Relaxed structures from a DFT study of the reaction Si-C + NH3 → Si-NH2 + H-C of one molecule with one Si-C bond in hydrogenated amorphous silicon carbonitride (SiCN:H) with 39% H (modelled as Si36N22C28H54)

They can include metastable forms, forms that only their symmetry keeps from distorting, and reference structures, such as a clean host or a free molecule. Many lattices were held, and may come from another functional. Learned potentials proposed many of the starting structures, and made any amorphous part.

A cell of the film after the reaction (28 C, 57 H, 23 N and 36 Si atoms), relaxed in r2SCAN+rVV10:
144
Lattice="11.2074 -0.1609 0 -0.1613 11.5685 -0.4409 -0.002 -0.445 11.0987" pbc="T T T"
C 5.529 8.375 -0.304
C 0.983 7.938 -0.222
Si 3.794 2.148 -0.032
N 0.759 3.384 -0.006
N 8.14 6.851 0.093
H 0.052 8.445 0.071
N 3.451 3.864 0.161
N 6.512 10.976 0.199
C 5.678 2.399 0.339
H 0.018 2.782 0.331
Si 4.684 6.879 0.395
Si 7.486 5.288 0.46
H 10.028 10.512 0.621
H 6.243 0.317 0.687
H 1.354 3.7 0.75
N 5.749 5.49 0.69
H 1.524 7.628 0.667
N 9.019 10.535 0.746
Si 2.825 11.035 0.79
H 8.587 7.333 0.869
Si 5.767 9.664 0.96
Si 4.938 4.012 1.06
H 5.986 1.827 1.224
N 3.198 1.198 1.276
H 0.591 11.223 1.348
N 4.255 10.238 1.614
H 3.025 8.079 1.712
C 3.688 7.238 1.908
C 1.387 10.718 1.901
H 0.068 2.079 2.001
H 9.277 4.558 2.026
N 7.012 9.099 2.003
H 1.129 9.654 1.983
C 8.188 4.666 2.075
H 3.074 6.355 2.119
H 7.778 3.675 2.319
Si 8.509 9.878 2.305
H 10.383 11.207 2.495
H 0.157 4.718 2.575
H 6.836 8.262 2.555
H 9.504 8.812 2.626
C 4.268 3.62 2.738
H 4.264 7.484 2.795
Si 3.455 1.927 2.876
H 7.941 5.338 2.906
H 3.548 4.415 2.968
H 5.705 1.237 3.284
Si 4.423 10.722 3.292
Si 0.359 2.504 3.386
N 0.444 4.227 3.416
H 5.016 3.637 3.532
Si 1.55 11.37 3.644
H 1.218 7.204 3.733
C 4.75 0.959 3.752
H 5.755 7.438 3.826
N 8.433 10.852 3.847
C 1.951 1.742 3.987
H 3.784 6.091 4.126
H 9.382 2.2 4.243
N 2.934 10.512 4.204
Si 10.174 -0.021 4.306
N 5.769 10.078 4.256
N 10.266 1.714 4.391
H 7.117 1.918 4.633
N 0.176 11.031 4.705
C 1.275 6.821 4.763
H 5.07 4.728 4.909
Si 0.503 5.108 4.91
H 9.364 5.712 4.923
Si 5.694 8.455 4.913
Si 7.078 11.083 4.962
Si 3.091 6.782 5.211
H 8.148 8.21 5.259
H 0.705 7.523 5.386
C 6.82 1.364 5.533
Si 4.961 1.28 5.566
C 9.998 5.146 5.618
Si 2.203 2.532 5.716
C 3.993 8.37 5.737
H 9.537 4.167 5.78
Si 3.362 10.168 5.843
N 1.51 4.133 5.932
H 7.251 4.528 5.918
C 7.284 7.961 5.894
H 7.233 6.868 5.995
Si 4.833 4.39 6.331
C 3.984 2.652 6.38
H 9.507 1.945 6.539
H 9.995 5.679 6.576
N 4.628 -0.082 6.675
Si 0.692 -0.213 6.847
C 6.682 4.159 6.783
C 3.611 5.808 6.828
C 1.169 1.546 6.87
C 7.243 10.673 6.858
H 0.272 2.154 6.981
Si 7.184 2.354 7.068
C 2.02 10.409 7.113
H 1.612 9.412 7.301
H 10.054 9.702 7.31
Si 2.007 4.979 7.379
Si 4.148 7.51 7.371
C 8.937 1.89 7.472
Si 7.149 8.886 7.509
C 10.281 10.758 7.523
H 6.988 4.781 7.632
H 1.007 6.066 7.595
H 1.761 1.614 7.772
Si 5.804 -0.152 7.966
N 5.631 8.158 7.99
Si 8.805 0.131 8.146
Si 4.358 2.293 8.226
H 9.453 2.491 8.228
C 6.087 1.617 8.416
H 10.743 10.74 8.525
H 0.656 8.777 8.709
Si 2.882 11.072 8.746
N 4.663 3.907 8.817
N 2.034 3.995 8.824
N 3.233 8.133 8.755
C 4.71 10.626 8.941
H 0.194 1.875 9.061
H 6.92 6.264 9.096
H 9.103 8.618 9.143
H 5.603 4.084 9.16
H 7.926 4.097 9.254
Si 4.77 8.81 9.329
C 8.028 8.843 9.252
C 3.045 1.381 9.399
Si 1.411 2.527 9.565
Si 1.796 8.617 9.64
H 3.312 6.676 9.654
Si 3.386 4.39 9.848
C 8.363 0.459 9.988
Si 6.991 1.886 10.06
Si 7.205 7.35 10.072
C 7.91 3.568 10.216
N 2.322 10.186 10.239
H 5.122 -0.335 10.253
H 0.688 6.582 10.337
H 9.278 0.926 10.396
H 8.977 3.352 10.4
N 3.507 5.956 10.355
Si 7.99 10.396 10.461

A cell of the film with the gas or its products, at a minimum along the reaction's path (28 C, 57 H, 23 N and 36 Si atoms), relaxed in r2SCAN+rVV10:
144
Lattice="11.2505 -0.0813 -0.3651 -0.0861 11.3931 0.3412 -0.3669 0.3356 11.7494" pbc="T T T"
Si 7.023 0.387 -0.109
H 9.236 2.802 -0.056
C 9.502 3.867 -0.041
Si 10.953 8.019 0.103
H 3.563 0.776 0.237
H 6.008 1.41 0.264
H 0.075 5.827 0.312
Si 2.533 8.615 0.321
Si 4.1 6.259 0.394
Si 5.42 8.97 0.367
H 9.245 9.581 0.414
N 9.46 8.625 0.67
N 1.006 9.214 0.845
N 2.606 6.995 0.941
Si 8.139 7.498 0.916
H 9.626 4.17 1
N -0.039 6.464 1.098
N 3.898 9.365 1.159
H 6.106 5.207 1.373
C 6.611 8.348 1.649
H 8.84 11.174 1.677
C 5.242 5.723 1.809
C 7.761 11.317 1.817
H 9.645 6.207 2.044
H 7.753 0.792 2.144
Si 1.35 6.664 2.114
H 4.657 4.961 2.343
N 8.715 6.569 2.279
Si 0.934 9.531 2.529
Si 7.104 9.813 2.742
H -0.066 10.595 2.74
H 9.333 9.377 2.767
H 11.002 4.583 2.943
Si 5.758 7.126 2.907
Si 3.936 9.31 2.932
N 0.563 7.942 3.095
H 2.028 1.113 3.23
H 4.131 2.986 3.349
N 2.135 5.674 3.257
H 5.265 11.367 3.336
N 2.399 9.931 3.37
H 9.683 1.053 3.543
H 9.377 4.172 3.482
C 5.43 10.297 3.538
H 1.797 4.793 3.64
N 4.205 7.678 3.606
C 8.645 9.241 3.621
C 10.433 4.182 3.783
Si 8.597 7.38 3.843
H 10.74 3.145 3.931
N 6.925 7.044 4.204
C 1.861 0.913 4.293
H 5.28 2.055 4.341
C 4.419 2.736 4.379
Si 3.054 6.61 4.433
C 9.36 0.647 4.508
H 0.856 1.28 4.526
H 6.04 4.921 4.576
H 5.462 10.187 4.632
H 8.304 0.911 4.652
Si 0.33 7.988 4.807
Si 9.531 10.185 4.927
Si 1.798 10.509 4.905
H 6.582 6.911 5.149
C 10.031 6.984 5.089
H 9.928 1.156 5.297
Si 2.981 1.98 5.275
Si 4.952 4.27 5.321
C 0.091 9.824 5.3
Si 10.489 5.184 5.358
N 1.91 7.5 5.396
N 1.893 3.278 5.534
N 3.626 5.408 5.561
H 0.973 2.925 5.786
H 8.208 4.592 5.967
C 9.184 4.484 6.462
Si 2.295 4.633 6.484
H 7.909 9.263 6.534
H 9.354 3.409 6.633
C 8.989 9.485 6.587
C 2.435 10.021 6.592
N 0.72 5.284 6.653
H 5.032 10.715 6.718
N 3.542 1.365 6.834
H 6.397 2.978 6.764
Si 9.896 7.841 6.819
C 5.555 3.659 6.98
H 6.721 6.054 7.032
Si 2.148 8.13 6.983
Si 0.631 10.016 7.116
H 0.673 6.125 7.231
Si 3.731 11.021 7.393
H 8.898 0.575 7.544
H 4.264 7.416 7.651
Si 4.203 2.694 7.832
C 0.431 8.257 7.795
H 6.261 8.417 7.915
Si 6.264 5.033 8.043
C 2.981 4.117 8.141
N 9.041 7.01 8.125
Si 9.295 10.567 8.071
Si 9.152 5.252 8.151
C 3.32 7.437 8.208
H 6.404 11.18 8.443
H 2.094 3.689 8.638
C -0.077 10.715 8.707
H 0.327 0.286 8.777
H 10.406 4.822 8.824
N 6.017 8.602 8.887
H 6.033 1.761 8.99
H 7.898 3.434 9.04
H 0.835 6.54 9.032
N 3.806 10.473 9.04
C 7.742 4.523 9.066
Si 3.423 5.66 9.191
N 5.261 5.849 9.161
C 4.981 1.86 9.284
Si 3.525 8.759 9.537
Si 0.448 9.031 9.509
C 8.425 9.784 9.52
Si 6.611 10.14 9.48
Si 8.858 7.928 9.645
N 1.402 5.971 9.669
H 0.906 5.09 9.803
Si 5.9 7.238 9.981
H 4.961 2.566 10.124
N 10.534 8.158 10.159
N 1.978 8.959 10.344
Si 4.238 11.628 10.273
H 8.946 10.26 10.358
H 2.487 1.712 10.48
H 1.391 6.47 10.563
H 7.635 1.376 10.72
Si 7.726 5.089 10.846
C 7.631 7 10.864
C 2.879 0.815 10.981
C 3.45 5.132 11.033
C 4.524 7.935 11.001
C 5.719 10.722 11.069
H 10.097 4.294 11.193
H 4.315 4.469 11.158
H 2.558 4.571 11.344
H 1.968 11.502 11.423
H 6.512 4.578 11.537

A cell of the film after the reaction (28 C, 57 H, 23 N and 36 Si atoms), relaxed in r2SCAN+rVV10:
144
Lattice="11.2505 -0.0813 -0.3651 -0.0861 11.3931 0.3412 -0.3669 0.3356 11.7494" pbc="T T T"
Si 7.027 0.397 -0.112
H 9.166 2.821 -0.034
C 9.438 3.885 -0.013
Si 10.927 8.028 0.12
H 3.614 0.86 0.207
H 6.041 1.471 0.188
H 0.142 5.883 0.284
Si 2.496 8.665 0.36
Si 5.385 9.003 0.395
H 9.229 9.595 0.44
Si 4.052 6.307 0.476
N 9.434 8.636 0.694
Si 8.106 7.522 0.948
N 0.959 9.239 0.877
H 9.56 4.183 1.029
N 2.588 7.066 1.023
N -0.049 6.469 1.097
N 3.875 9.413 1.19
H 6.082 5.247 1.39
C 6.576 8.374 1.677
H 8.798 11.218 1.731
C 7.714 11.347 1.849
C 5.228 5.757 1.852
H 9.603 6.211 2.073
Si 1.313 6.681 2.146
H 7.681 0.826 2.165
N 8.681 6.588 2.31
H 4.648 4.987 2.378
Si 0.881 9.519 2.561
H 9.303 9.408 2.789
Si 7.069 9.836 2.773
H -0.099 10.599 2.782
H 10.996 4.58 3.005
Si 5.741 7.151 2.952
Si 3.907 9.307 2.963
H 2.218 0.949 3.08
N 0.494 7.934 3.128
H 4.209 3.104 3.272
N 2.111 5.684 3.279
N 2.355 9.867 3.395
H 5.221 11.377 3.365
H 9.677 1.067 3.548
H 9.35 4.236 3.522
H 1.803 4.779 3.629
C 8.619 9.266 3.643
C 5.391 10.309 3.574
N 4.187 7.683 3.657
C 10.4 4.208 3.84
Si 8.583 7.403 3.876
H 10.66 3.158 4
C 1.958 0.891 4.14
H 0.977 1.365 4.245
H 5.397 2.171 4.214
N 6.912 7.079 4.244
C 4.501 2.802 4.287
C 9.357 0.675 4.519
Si 3.021 6.611 4.469
H 6.03 5.025 4.608
H 8.309 0.963 4.673
H 5.43 10.204 4.667
Si 0.292 7.995 4.841
Si 9.506 10.211 4.95
Si 1.77 10.513 4.905
Si 3.093 1.939 5.123
C 10.01 6.999 5.133
H 6.561 7.007 5.193
H 9.946 1.178 5.298
Si 4.959 4.313 5.313
C 0.063 9.85 5.32
N 1.972 3.201 5.444
Si 10.475 5.196 5.423
N 1.858 7.471 5.43
H 1.042 2.835 5.631
N 3.595 5.397 5.598
H 8.18 4.7 6.009
Si 2.286 4.534 6.458
C 9.142 4.538 6.519
N 3.749 1.231 6.613
H 7.883 9.299 6.56
C 8.963 9.516 6.61
C 2.399 10.019 6.582
H 9.262 3.455 6.678
N 0.704 5.134 6.7
H 5.062 10.413 6.729
H 6.478 3.114 6.764
Si 9.873 7.869 6.854
C 5.556 3.689 6.966
Si 2.077 8.137 7.002
H 6.587 6.13 7.086
Si 0.607 10.056 7.138
Si 3.786 10.912 7.324
H 8.864 0.606 7.562
Si 4.305 2.504 7.675
H 0.596 5.422 7.674
H 4.255 7.542 7.689
C 0.394 8.309 7.821
H 6.258 8.415 7.948
C 2.908 3.695 8.025
Si 6.15 5.089 8.086
Si 9.274 10.603 8.091
Si 9.089 5.308 8.204
N 8.982 7.06 8.151
C 3.305 7.578 8.225
H 2.002 3.231 8.441
H 6.383 11.167 8.439
C -0.101 10.759 8.731
H 0.292 0.331 8.808
H 3.366 4.192 8.896
H 10.347 4.909 8.904
N 6.019 8.61 8.919
H 6.123 1.701 8.966
H 0.951 6.659 8.974
N 3.804 10.521 9.023
H 7.792 3.496 9.059
C 7.65 4.588 9.095
C 5.059 1.82 9.201
N 5.134 5.893 9.219
Si 3.275 6.054 9.434
N 1.549 6.004 9.471
Si 0.421 9.066 9.539
C 8.413 9.823 9.549
Si 6.603 10.151 9.497
Si 3.473 8.865 9.568
Si 8.827 7.967 9.673
Si 4.346 0.265 9.917
H 4.992 2.615 9.957
Si 5.861 7.27 10.022
H 1.031 5.428 10.122
N 10.506 8.185 10.178
N 1.949 9.066 10.386
H 8.931 10.305 10.385
H 2.531 1.786 10.45
H 7.686 1.32 10.723
Si 7.669 5.123 10.884
C 7.589 7.032 10.899
C 2.917 0.891 10.958
C 4.467 7.966 11.023
C 3.382 5.179 11.124
C 5.705 10.731 11.08
H 10.033 4.315 11.225
H 4.239 4.503 11.198
H 2.467 4.653 11.421
H 2.001 11.586 11.413
H 6.45 4.624 11.575

A cell of the film with the gas or its products, at a minimum along the reaction's path (28 C, 57 H, 23 N and 36 Si atoms), relaxed in r2SCAN+rVV10:
144
Lattice="11.5693 0.2679 -0.4327 0.2692 11.4984 0.0281 -0.4302 0.0328 11.6362" pbc="T T T"
Si 4.489 1.336 -0.121
H 5.416 7.844 -0.116
C 7.786 11.067 0.193
Si 8.724 0.985 0.389
H 8.177 3.399 0.351
C 5.28 6.888 0.4
N 4.865 2.985 0.466
H 0.299 3.451 0.631
H 0.384 5.359 0.657
C 0.088 2.406 0.845
H 11.324 8.45 0.789
H 3.471 9.735 0.778
Si 3.317 3.671 1.02
C 7.922 2.595 1.06
H 4.693 10.816 1.146
H 10.924 2.697 1.217
Si 3.58 6.78 1.156
H 6.054 6.81 1.171
C 0.638 8.832 1.196
C 4.959 0.252 1.308
Si 1.671 1.501 1.259
Si 0.256 10.662 1.266
C 10.076 0.286 1.627
Si 6.181 3.076 1.631
Si 6.884 11.018 1.892
N 1.691 11.411 1.912
H 10.62 1.177 1.969
H 8.489 2.848 1.975
H 6.335 4.508 2.011
C 3.264 5.187 2.04
C 2.807 2.397 2.342
H 3.964 8.904 2.385
H 11.462 6.851 2.493
H 4.179 5.037 2.64
C 3.37 8.001 2.568
Si 4.215 1.237 2.676
Si 1.558 8.419 2.781
N 6.18 9.769 2.924
N 7.694 0.356 3.038
N 5.623 2.204 3.05
H 6.774 8.984 3.196
Si 9.587 11.244 3.299
H 9.528 9.756 3.362
Si 2.015 5.452 3.505
C 0.809 6.866 3.454
Si 2.022 11.302 3.592
H 5.527 6.727 3.76
N 1.361 9.748 3.89
Si 1.987 2.626 3.979
N 1.037 4.076 3.979
C 3.822 11.561 4.007
Si 6.774 1.413 4.073
Si 4.195 7.3 4.129
N 0.94 1.229 4.208
H 7.232 3.592 4.34
Si 5.238 10.347 4.323
H 0.534 6.997 4.51
N 7.622 2.738 4.737
N 3.23 5.884 4.732
H 10.652 5.674 4.752
H 1.08 9.465 4.816
Si 11.443 4.44 4.879
N 10.447 11.68 4.866
Si 11.279 1.539 4.973
N 10.399 3.038 4.984
H 5.35 4.375 5.08
C 5.811 0.35 5.241
C 4.616 8.785 5.248
H 9.48 8.602 5.301
Si 4.064 1.034 5.54
C 3.125 2.742 5.514
Si 3.959 4.507 5.582
H 8.442 5.546 5.665
H 3.712 9.101 5.792
Si 8.863 3.081 5.867
H 5.34 8.451 6.01
H 6.408 0.185 6.146
H 8.273 9.616 6.108
C 9.298 9.235 6.176
H 1.465 10.107 6.309
Si 10.581 10.583 6.304
H 0.731 8.484 6.392
C 8.575 4.82 6.475
N 0.829 4.169 6.761
C 0.726 9.489 6.84
N 0.641 1.406 6.875
Si 1.806 2.74 6.947
H 1.367 5.026 6.892
N 3.72 0.259 7.032
H 7.655 4.812 7.072
H 9.388 5.175 7.119
H 9.361 8.595 7.063
H 4.435 10.84 7.098
N 8.43 2.033 7.24
N 3.987 4.937 7.26
H 7.455 2.344 7.356
H 3.724 5.881 7.527
H 5.993 6.408 7.596
N 6.436 7.294 7.846
H 7.435 7.101 7.911
H 5.387 2.917 8.006
H 7.164 10.872 8.028
C 10.545 11.455 7.994
Si 0.241 0.799 8.43
H 2.811 8.61 8.4
Si 8.718 0.872 8.496
Si 4.208 3.716 8.465
Si 1.591 9.47 8.492
Si 3.205 0.752 8.58
C 2.715 2.588 8.563
H 0.647 6.049 8.796
H 6.122 7.524 8.788
N 7.665 11.278 8.817
H 11.165 4.974 8.854
C 1.966 11.232 8.977
H 9.175 8.595 9.235
H 10.769 6.656 9.304
H 5.487 1.101 9.398
Si 10.822 10.312 9.518
N 0.092 2.128 9.608
C 0.014 5.668 9.603
H 4.543 4.363 9.749
N 0.538 8.848 9.755
C 4.584 0.684 9.851
H 6.568 9.246 9.991
Si 1.688 2.659 10.134
C 9.319 9.319 10.054
H 5.09 11.124 10.069
H 8.421 2.619 10.155
Si 7.695 10.196 10.214
C 8.899 1.632 10.251
Si 10.701 1.793 10.518
H 3.492 9.431 10.725
Si 1.819 11.232 10.806
H 9.587 8.726 10.935
N 1.908 4.038 11.198
Si 0.961 5.498 11.187
C -0.046 11.251 11.168
C 2.221 1.345 11.338
H 5.003 6.112 11.311
Si 1.283 8.484 11.319
H 6.528 11.643 11.346
C 2.67 9.694 11.4
N 1.919 6.895 11.523

A cell of the film with the gas or its products, at a minimum along the reaction's path (28 C, 57 H, 23 N and 36 Si atoms), relaxed in r2SCAN+rVV10:
144
Lattice="11.5693 0.2679 -0.4327 0.2692 11.4984 0.0281 -0.4302 0.0328 11.6362" pbc="T T T"
H 5.408 7.864 -0.157
Si 4.473 1.371 -0.139
C 7.765 11.099 0.163
H 8.15 3.422 0.309
Si 8.706 1.022 0.361
N 4.852 3.021 0.442
C 5.263 6.917 0.372
H 0.284 3.491 0.618
H 0.378 5.394 0.666
C 0.075 2.446 0.831
H 11.311 8.49 0.775
H 3.457 9.77 0.753
C 7.905 2.626 1.033
Si 3.306 3.708 0.999
Si 3.563 6.819 1.13
H 6.035 6.836 1.145
H 4.674 10.853 1.128
Si 1.657 1.54 1.242
H 10.907 2.737 1.198
C 0.625 8.873 1.178
Si 0.241 10.703 1.246
C 4.943 0.288 1.289
C 10.06 0.323 1.604
Si 6.174 3.11 1.603
H 10.6 1.218 1.941
H 8.478 2.884 1.943
Si 6.87 11.055 1.865
N 1.678 11.45 1.896
H 6.325 4.542 1.986
C 3.252 5.226 2.016
C 2.796 2.435 2.324
H 3.957 8.943 2.359
H 11.456 6.89 2.475
C 3.361 8.042 2.545
H 4.17 5.077 2.612
Si 4.205 1.276 2.657
Si 1.548 8.46 2.761
N 6.166 9.805 2.901
N 7.679 0.385 3.017
N 5.612 2.241 3.027
H 6.763 9.021 3.171
H 9.527 9.797 3.349
Si 9.576 11.286 3.277
C 0.803 6.906 3.434
Si 2.008 5.492 3.484
Si 2.009 11.342 3.575
H 5.523 6.763 3.72
N 1.354 9.786 3.874
C 3.542 0.098 3.963
Si 6.764 1.45 4.046
Si 1.977 2.666 3.962
N 1.031 4.118 3.964
Si 4.189 7.328 4.095
N 0.93 1.271 4.193
H 7.234 3.622 4.3
Si 5.232 10.39 4.299
H 0.53 7.037 4.491
N 7.617 2.771 4.71
H 10.656 5.727 4.737
N 3.229 5.922 4.705
H 1.071 9.5 4.799
N 10.43 11.734 4.846
Si 11.441 4.489 4.867
Si 11.266 1.588 4.955
N 10.39 3.092 4.97
H 5.34 4.416 5.033
C 5.802 0.389 5.22
C 4.639 8.808 5.227
H 9.438 8.644 5.318
Si 4.055 1.072 5.522
C 3.118 2.781 5.499
Si 3.956 4.54 5.557
H 8.456 5.591 5.565
Si 8.848 3.135 5.843
H 3.762 9.104 5.823
H 5.406 8.468 5.941
H 8.237 9.77 5.971
H 6.405 0.23 6.122
C 9.226 9.329 6.145
H 1.423 10.148 6.287
Si 10.55 10.638 6.287
C 8.549 4.892 6.404
H 0.689 8.524 6.374
N 0.828 4.217 6.748
C 0.687 9.529 6.821
N 0.629 1.452 6.857
Si 1.796 2.783 6.932
H 1.387 5.064 6.872
N 3.709 0.297 7.014
H 7.607 4.928 6.966
H 9.354 5.258 7.053
H 9.178 8.738 7.066
H 4.418 10.875 7.078
N 8.427 2.122 7.244
N 3.964 4.949 7.236
H 7.475 2.483 7.405
H 4.04 5.927 7.498
H 7.091 11.002 8.012
C 10.524 11.51 7.974
H 5.399 2.932 8.068
Si 0.224 0.846 8.412
H 2.783 8.652 8.366
Si 8.704 0.938 8.484
C 2.706 2.624 8.547
Si 4.201 3.746 8.453
Si 1.563 9.512 8.469
Si 3.19 0.787 8.562
H 0.579 6.04 8.782
N 7.65 11.339 8.791
H 11.081 5.006 8.903
C 1.946 11.272 8.954
H 9.172 8.621 9.238
H 8.435 5.315 9.296
H 10.738 6.711 9.323
H 5.472 1.117 9.386
Si 10.803 10.361 9.498
N 0.078 2.173 9.59
C -0.041 5.698 9.616
H 4.512 4.437 9.722
H 6.856 5.173 9.711
N 0.514 8.89 9.735
C 4.564 0.709 9.836
H 6.556 9.28 9.911
C 9.3 9.37 10.036
Si 1.674 2.699 10.117
N 7.805 5.162 10.083
H 5.058 11.148 10.062
C 8.887 1.677 10.237
H 8.425 2.675 10.16
Si 7.67 10.24 10.173
Si 10.685 1.837 10.503
H 7.886 5.976 10.69
H 3.473 9.465 10.698
Si 1.803 11.271 10.785
H 9.566 8.808 10.937
C -0.058 11.293 11.149
N 1.892 4.078 11.18
Si 0.938 5.534 11.181
C 2.206 1.383 11.319
H 4.974 6.131 11.293
Si 1.263 8.524 11.297
H 6.508 11.683 11.325
C 2.654 9.731 11.375
N 1.898 6.934 11.503

A cell of the film with the gas or its products, at a minimum along the reaction's path (28 C, 57 H, 23 N and 36 Si atoms), relaxed in r2SCAN+rVV10:
144
Lattice="11.5693 0.2679 -0.4327 0.2692 11.4984 0.0281 -0.4302 0.0328 11.6362" pbc="T T T"
C 5.471 8.031 -0.086
H 5.554 9.099 0.096
C 7.825 11.088 0.064
N 4.613 5.497 0.238
Si 8.798 0.978 0.27
N 4.992 2.882 0.347
H 8.288 3.394 0.302
H 6.342 7.557 0.391
H 0.393 3.491 0.533
Si 3.954 7.15 0.568
H 3.441 9.831 0.624
C 0.154 2.448 0.738
H 5.525 5.375 0.689
H 0.651 5.494 0.652
H 11.384 8.444 0.663
Si 3.562 3.852 0.85
C 8.033 2.571 0.989
C 0.699 8.822 1.037
Si 1.74 1.534 1.147
H 10.994 2.744 1.115
Si 0.314 10.666 1.133
H 4.703 10.762 1.142
C 4.983 0.2 1.22
C 10.137 0.273 1.505
Si 6.282 2.993 1.521
H 10.687 1.169 1.83
Si 6.935 11.011 1.777
N 1.733 11.421 1.784
H 8.589 2.798 1.915
H 6.43 4.44 1.891
C 2.866 2.386 2.221
H 4.091 8.844 2.247
H 11.611 6.788 2.271
C 3.537 7.891 2.307
C 3.419 4.872 2.392
H 4.108 5.711 2.395
Si 4.256 1.242 2.564
Si 1.698 8.357 2.563
N 6.258 9.757 2.826
N 7.75 0.344 2.924
N 5.69 2.174 2.943
H 3.954 4.186 3.067
H 6.895 9.023 3.142
Si 9.646 11.251 3.18
C 0.906 6.846 3.292
H 9.605 9.762 3.256
Si 2.103 11.289 3.453
Si 2.061 5.429 3.56
H 5.602 6.657 3.703
N 1.578 9.665 3.72
Si 2.044 2.614 3.864
C 3.89 11.564 3.905
Si 6.838 1.395 3.971
N 1.07 4.059 3.964
Si 4.267 7.264 3.994
N 1 1.206 4.101
H 7.246 3.577 4.234
Si 5.304 10.357 4.209
H 0.526 7.081 4.297
N 7.678 2.735 4.613
H 10.743 5.712 4.733
H 1.519 9.316 4.668
N 10.479 11.721 4.74
N 3.258 5.976 4.771
Si 11.332 1.563 4.858
N 10.444 3.066 4.912
H 5.385 4.433 4.929
C 5.874 0.343 5.145
C 4.694 8.773 5.094
H 9.446 8.649 5.24
Si -0.071 4.186 5.29
Si 4.124 1.039 5.437
C 3.193 2.76 5.417
H 8.501 5.584 5.444
Si 4.025 4.542 5.518
H 3.821 9.049 5.704
Si 8.894 3.129 5.753
H 5.457 8.405 5.801
H 8.258 9.789 5.895
H 6.471 0.178 6.049
C 9.245 9.341 6.063
H 1.406 10.185 6.125
H 0.701 8.542 6.215
Si 10.582 10.638 6.181
C 8.573 4.889 6.287
N 0.9 4.184 6.73
C 0.716 9.537 6.683
N 0.7 1.439 6.755
H 7.615 4.917 6.822
N 3.761 0.248 6.918
Si 1.881 2.754 6.851
H 1.431 5.045 6.87
H 9.347 5.261 6.967
H 9.199 8.757 6.988
H 4.449 10.816 6.968
N 8.47 2.143 7.164
N 4.107 4.884 7.207
H 7.512 2.489 7.317
H 4.169 5.851 7.506
H 5.447 2.732 7.785
H 7.099 11.079 7.928
C 10.569 11.528 7.862
H 2.813 8.648 8.242
Si 0.278 0.855 8.308
Si 4.344 3.592 8.32
Si 1.593 9.512 8.325
Si 8.76 0.954 8.383
Si 3.242 0.731 8.47
C 2.795 2.57 8.463
H 0.513 6.009 8.708
N 7.702 11.372 8.691
C 1.976 11.256 8.839
H 11.08 4.984 8.953
H 9.222 8.612 9.151
H 5.512 1.045 9.309
H 10.764 6.693 9.365
Si 10.836 10.374 9.374
N 0.16 2.176 9.503
H 4.832 4.149 9.6
C -0.023 5.684 9.604
N 0.53 8.892 9.582
C 4.607 0.616 9.75
H 6.621 9.311 9.736
C 9.346 9.383 9.926
H 5.117 11.054 9.95
Si 1.769 2.694 10.039
C 8.952 1.68 10.147
H 8.445 2.655 10.075
Si 7.721 10.256 10.051
Si 10.753 1.85 10.411
H 5.137 7.889 10.472
H 3.467 9.558 10.557
Si 1.813 11.288 10.662
H 9.612 8.849 10.844
H 4.364 5.47 10.868
C -0.03 11.29 11.043
N 2.024 4.096 11.073
Si 1.097 5.559 11.075
Si 1.293 8.536 11.121
H 6.304 0.196 11.216
C 2.261 1.359 11.217
N 2.078 6.993 11.229
C 2.648 9.764 11.247
Si 4.089 1.302 11.419
